Relaxed surfaces of KSn8Ta6Sr4Ti2Ru16 (I4mm)

Miller indices refer to the conventional cell with roughly a = 4.4 Å, c = 75.8 Å. A slab's termination, or an adsorbate's site, needn't be the most stable one. Unless it was free, the lattice is the bulk crystal's, which may come from another functional.

A (001) slab (1 K, 16 Ru, 8 Sn, 4 Sr, 6 Ta and 2 Ti atoms, net moment 0.3 μB), relaxed in r2SCAN+rVV10 with the first 28 atoms held:
37
Lattice="4.4429 0 0 0 4.4429 0 0 0 50.1214" pbc="T T F"
Ru 2.221 0 13.311
Ru 0 2.221 13.311
Ta 0 0 14.919
Sn 2.221 2.221 14.957
Ru 2.221 0 16.415
Ru 0 2.221 16.415
Sn 0 0 17.988
Sr 2.221 2.221 18.857
Sr 0 0 21.789
Sn 2.221 2.221 22.595
Ru 2.221 0 24.293
Ru 0 2.221 24.293
Sn 0 0 25.733
Ta 2.221 2.221 25.672
Ru 2.221 0 27.445
Ru 0 2.221 27.445
Ti 0 0 28.873
Ta 2.221 2.221 28.927
Ru 2.221 0 30.472
Ru 0 2.221 30.472
Ta 0 0 32.014
Ti 2.221 2.221 32.067
Ru 2.221 0 33.501
Ru 0 2.221 33.501
Sn 2.221 2.221 35.21
Ta 0 0 35.264
Ru 2.221 0 36.656
Ru 0 2.221 36.656
Sr 0 0 7.777
Sn 2.221 2.221 8.637
Ru 2.221 0 10.208
Ru 0 2.221 10.208
Sn 0 0 11.669
Ta 2.221 2.221 11.708
Sn 0 0 38.338
Sr 2.221 2.221 39.139
K 0 0 42.347

A (101) slab (3 K, 48 Ru, 24 Sn, 12 Sr, 18 Ta and 6 Ti atoms), relaxed in r2SCAN+rVV10 with the first 37 atoms held:
111
Lattice="4.4429 0 0 -2.2215 37.8598 0 0 0 28.487" pbc="T T F"
Sr 2.221 2.873 12.215
Ru 0 5.295 12.358
Sn 2.221 6.755 12.443
Ru 0 8.395 12.54
Ta 2.221 10 12.634
Ru 0 11.493 12.722
Sn 2.221 13.064 12.814
Sr 2.221 16.858 13.037
Ru 0 19.357 13.184
Sn 2.221 20.795 13.269
Ru 0 22.504 13.369
Ti 2.221 23.93 13.453
Ru 0 25.526 13.547
Ta 2.221 27.065 13.637
Ru 0 28.55 13.724
Ta 2.221 30.309 13.828
Ru 0 31.699 13.91
Sn 2.221 33.386 14.009
K 2.221 37.375 14.243
Sn 0 3.594 14.483
Ru 2.221 5.164 14.575
Ta 0 6.665 14.663
Ru 2.221 8.264 14.757
Sn 0 9.907 14.854
Ru 2.221 11.363 14.94
Sr 0 13.8 15.083
Sn 0 17.533 15.302
Ru 2.221 19.227 15.402
Ta 0 20.604 15.483
Ru 2.221 22.374 15.587
Ta 0 23.853 15.674
Ru 2.221 25.396 15.764
Ti 0 26.988 15.858
Ru 2.221 28.42 15.942
Sn 0 30.125 16.042
Ru 2.221 31.569 16.127
Sr 0 34.028 16.272
Sr 2.221 3.878 7.34
Sn 2.221 7.222 7.687
Ru 0 5.828 8.03
Sn 2.221 13.061 7.98
Ru 0 8.677 8.244
Ta 2.221 10.159 8.271
Ru 0 11.675 8.318
Sr 2.221 17.748 8.276
Sn 2.221 21.268 8.545
Ru 0 19.838 8.881
Ti 2.221 24.206 9.032
Ru 0 22.78 9.15
Sn 2.221 33.232 9.126
Ta 2.221 27.29 9.207
K 2.221 37.601 9.243
Ru 0 25.793 9.336
Ta 2.221 30.372 9.39
Ru 0 28.767 9.468
Ru 0 31.792 9.495
Sn 0 3.886 9.924
Ru 2.221 5.496 10.074
Ta 0 6.949 10.222
Ru 2.221 8.548 10.329
Ru 2.221 11.622 10.446
Sr 0 14.057 10.429
Sn 0 10.182 10.467
Sn 0 17.846 10.767
Ru 2.221 19.564 10.911
Ta 0 20.928 11.033
Ru 2.221 22.681 11.193
Ta 0 24.127 11.244
Ru 2.221 25.671 11.38
Ti 0 27.24 11.389
Ru 2.221 28.654 11.533
Ru 2.221 31.758 11.634
Sr 0 34.141 11.62
Sn 0 30.339 11.658
Ru 0 5.07 16.849
Sn 2.221 6.51 16.832
Sr 2.221 2.726 16.856
Ru 0 8.136 16.972
Ta 2.221 9.751 17.08
Ru 0 11.184 17.219
Sn 2.221 12.836 17.36
Sn 2.221 20.568 17.648
Sr 2.221 16.654 17.689
Ru 0 19.15 17.678
Ru 0 22.254 17.777
Ti 2.221 23.661 17.921
Ru 0 25.235 17.932
Ta 2.221 26.77 18.064
Ru 0 28.226 18.116
Ta 2.221 29.956 18.27
Ru 0 31.343 18.412
Sn 2.221 33.007 18.58
Ru 2.221 5.032 18.988
Ta 0 6.552 19.029
Ru 2.221 8.035 19.057
K 2.221 37.103 19.208
Sn 0 3.643 19.322
Ru 2.221 10.901 19.257
Sn 0 9.514 19.61
Ru 2.221 19.098 19.795
Ru 2.221 22.125 19.842
Sr 0 12.985 19.883
Ta 0 20.513 19.924
Ru 2.221 25.099 19.973
Ta 0 23.598 20.104
Sn 0 17.655 20.175
Ru 2.221 28.106 20.158
Ti 0 26.675 20.277
Ru 2.221 31.013 20.444
Sn 0 29.58 20.786
Sr 0 32.952 21.149

A (001) slab (1 K, 16 Ru, 8 Sn, 4 Sr, 6 Ta and 2 Ti atoms), relaxed in r2SCAN+rVV10 with the first 28 atoms held:
37
Lattice="4.4429 0 0 0 4.4429 0 0 0 50.1327" pbc="T T F"
Ru 2.221 0 13.439
Ru 0 2.221 13.439
Ta 0 0 14.942
Sn 2.221 2.221 14.902
Ru 2.221 0 16.544
Ru 0 2.221 16.544
Sn 0 0 18.19
Ta 2.221 2.221 18.152
Ru 2.221 0 19.648
Ru 0 2.221 19.648
Sn 2.221 2.221 21.221
Sr 0 0 22.09
Sr 2.221 2.221 25.022
Sn 0 0 25.829
Ru 2.221 0 27.526
Ru 0 2.221 27.526
Ta 0 0 28.906
Sn 2.221 2.221 28.966
Ru 2.221 0 30.678
Ru 0 2.221 30.678
Ti 2.221 2.221 32.107
Ta 0 0 32.16
Ru 2.221 0 33.705
Ru 0 2.221 33.705
Ta 2.221 2.221 35.247
Ti 0 0 35.3
Ru 2.221 0 36.735
Ru 0 2.221 36.735
K 0 0 7.867
Sr 2.221 2.221 11.028
Sn 0 0 11.872
Sn 0 0 38.445
Ta 2.221 2.221 38.506
Ru 2.221 0 39.89
Ru 0 2.221 39.89
Sn 2.221 2.221 41.58
Sr 0 0 42.411

A (105) slab (3 K, 48 Ru, 24 Sn, 12 Sr, 18 Ta and 6 Ti atoms, net moment 0.1 μB), relaxed in r2SCAN+rVV10 with the first 60 atoms held:
111
Lattice="4.4429 0 0 -2.2215 39.3929 0 0 0 30.6575" pbc="T T F"
Ta 2.221 8.108 12.01
Sn 0 16.099 12.043
Ru 0 24.282 12.132
Sn 0 1.449 12.368
Ru 0 9.543 12.431
Sr 0 33.205 12.439
Ru 2.221 17.727 12.521
Ta 2.221 25.761 12.567
Ru 2.221 2.959 12.812
Sn 2.221 11.052 12.875
Ta 0 19.051 12.91
Ru 0 27.188 12.986
Ta 0 4.401 13.236
Ru 2.221 20.751 13.41
Ta 2.221 28.879 13.483
Ru 2.221 5.938 13.687
Ta 0 22.173 13.828
Sr 2.221 14.698 13.947
Ru 0 30.215 13.876
Sn 0 7.517 14.152
Sr 2.221 0.005 14.259
Ru 2.221 23.656 14.264
Sn 2.221 31.836 14.352
Ru 2.221 8.916 14.563
Ru 0 17.101 14.653
Ti 0 25.186 14.713
Ru 0 2.332 14.943
Sn 2.221 18.482 15.059
Ru 2.221 26.562 15.118
Sr 0 11.259 15.251
Sn 2.221 3.736 15.356
Ru 0 20.125 15.541
K 2.221 35.67 15.479
Sn 0 28.201 15.599
Ru 0 5.312 15.819
Ti 2.221 21.496 15.944
Ru 2.221 29.588 16.007
Ta 2.221 6.855 16.272
Sn 0 14.846 16.305
Ru 0 23.029 16.395
Sn 0 0.197 16.631
Ru 0 8.29 16.694
Sr 0 31.952 16.702
Ru 2.221 16.474 16.784
Ta 2.221 24.509 16.83
Ru 2.221 1.706 17.074
Sn 2.221 9.799 17.138
Ta 0 17.798 17.173
Ru 0 25.936 17.249
Ta 0 3.148 17.498
Ru 2.221 19.499 17.673
Ta 2.221 27.626 17.746
Ru 2.221 4.685 17.95
Ta 0 20.92 18.09
Ru 0 28.962 18.138
Sr 2.221 13.446 18.209
Sn 0 6.265 18.414
Ru 2.221 22.403 18.526
Sr 0 38.145 18.522
Sn 2.221 30.583 18.615
Sn 0 18.056 7.455
Sn 0 3.296 7.769
Ru 2.221 19.213 8.329
Ru 2.221 4.418 8.605
Ta 0 20.585 8.733
Ta 0 5.852 9.102
Ru 2.221 22.04 9.337
Sr 2.221 16.299 9.512
Ru 2.221 7.231 9.575
Sn 0 8.823 9.59
Ta 0 23.527 9.58
Sr 2.221 1.579 9.795
Ru 2.221 24.886 10.202
Ru 2.221 9.979 10.411
Ru 0 18.471 10.352
Ti 0 26.496 10.461
Ru 0 3.671 10.628
Sr 0 12.218 10.623
Sn 2.221 19.788 10.865
Sn 2.221 5.004 11.144
Ru 2.221 27.78 11.075
Sn 0 29.446 11.098
K 2.221 37.16 11.072
Ru 0 21.42 11.317
Ru 0 6.584 11.574
Ti 2.221 22.795 11.649
Ru 2.221 30.705 11.896
Ru 0 15.985 18.764
Ru 2.221 7.587 18.902
Ti 0 23.887 19.008
Ru 0 1.227 19.075
Ru 2.221 25.265 19.34
Sn 2.221 17.237 19.562
Ru 0 18.906 19.583
Sr 0 9.692 19.729
Sn 0 26.895 19.796
Sn 2.221 2.409 19.872
Ru 0 4.015 19.939
K 2.221 34.202 19.864
Ti 2.221 20.19 20.196
Ru 2.221 28.215 20.303
Ta 2.221 5.39 20.424
Ru 0 21.798 20.455
Ru 0 6.829 20.939
Ta 2.221 23.156 21.079
Sr 0 30.339 21.153
Ru 0 24.643 21.32
Sn 2.221 7.949 21.761
Ta 2.221 26.097 21.923
Ru 0 27.466 22.336
Sn 2.221 28.618 23.217

A (103) slab (3 K, 48 Ru, 24 Sn, 12 Sr, 18 Ta and 6 Ti atoms, net moment 0.1 μB), relaxed in r2SCAN+rVV10 with the first 40 atoms held:
111
Lattice="4.4429 0 0 -2.2215 38.3776 0 0 0 28.4292" pbc="T T F"
Sn 2.221 12.116 11.898
Ru 2.221 24.796 11.879
Ti 0 26.366 12.155
Ru 2.221 27.779 12.405
Sn 0 2.516 12.461
Sr 2.221 15.859 12.558
Ru 2.221 4.066 12.735
Sn 0 29.461 12.701
Ta 0 5.546 12.996
Ru 0 18.325 12.993
Ru 2.221 30.886 12.952
Sn 2.221 19.743 13.243
Ru 2.221 7.124 13.274
Sr 0 33.312 13.38
Ru 0 21.429 13.541
Sn 0 8.745 13.56
Ru 2.221 10.181 13.813
Ti 2.221 22.836 13.789
Ru 0 24.41 14.066
Sr 0 12.585 14.237
Ta 2.221 25.928 14.334
Sr 2.221 1.291 14.501
Ru 0 27.393 14.592
Ru 0 3.68 14.922
Sn 0 16.267 14.886
Ta 2.221 29.129 14.898
Ru 0 30.5 15.14
Sn 2.221 5.121 15.176
Ru 2.221 17.939 15.181
Ta 0 19.298 15.42
Sn 2.221 32.164 15.433
Ru 0 6.738 15.462
Ta 2.221 8.322 15.741
Ru 2.221 21.043 15.728
Ru 0 9.795 16.001
Ta 0 22.502 15.986
K 2.221 36.099 16.127
Sn 2.221 11.345 16.274
Ru 2.221 24.024 16.254
Ti 0 25.595 16.531
Sn 0 3.824 7.703
Sr 2.221 17.439 7.896
Ti 0 27.07 8.018
Sn 0 30.056 7.966
Ru 2.221 28.449 8.29
Ru 2.221 5.037 8.397
Sr 0 33.432 8.405
Sn 2.221 20.796 8.602
Ru 2.221 31.371 8.636
Ta 0 6.522 8.731
Ru 0 19.333 8.773
Sn 0 9.533 8.856
Ru 2.221 7.947 9.035
Ru 0 22.23 9.37
Ti 2.221 23.637 9.398
Ru 2.221 10.783 9.548
Sr 0 13.057 9.515
Ru 0 25.216 9.824
Sr 2.221 2.324 9.902
Ta 2.221 26.624 9.945
Ru 0 28.136 10.254
Sn 0 17.12 10.4
Ru 0 4.522 10.489
Ta 2.221 29.821 10.503
Ru 0 31.206 10.68
Ru 2.221 18.796 10.754
Sn 2.221 5.914 10.851
Sn 2.221 32.87 10.918
Ta 0 20.144 11.04
Ru 0 7.529 11.094
Ta 2.221 9.112 11.356
Ru 2.221 21.855 11.389
K 2.221 36.745 11.395
Ru 0 10.538 11.566
Ta 0 23.274 11.61
Ru 2.221 26.993 16.72
Sn 0 1.696 16.918
Sn 0 28.654 17.016
Sr 2.221 15.16 17.121
Ru 2.221 3.324 17.173
Ta 0 4.755 17.372
Ru 0 17.58 17.402
Ru 2.221 30.029 17.372
Ru 2.221 6.349 17.638
Sn 2.221 18.986 17.566
Sn 0 7.972 17.883
Ru 0 20.65 17.888
Sr 0 32.315 17.934
Ti 2.221 22.076 18.186
Ru 2.221 9.369 18.257
Ru 0 23.647 18.378
Ta 2.221 25.122 18.734
Ru 0 26.595 18.765
Sr 0 11.691 18.876
Ru 0 3.123 19.216
Ta 2.221 28.149 19.208
Sr 2.221 0.998 19.376
Ru 2.221 17.264 19.535
Ru 0 29.541 19.463
Ru 0 5.949 19.694
Sn 0 15.786 19.68
Ta 0 18.679 19.794
Sn 2.221 4.387 19.888
Ru 2.221 20.248 19.904
Ta 2.221 7.377 20
Sn 2.221 30.861 20.155
Ru 0 8.862 20.332
Ta 0 21.726 20.253
Ru 2.221 23.118 20.342
Sn 2.221 10.074 21.015
K 2.221 34.261 21.327
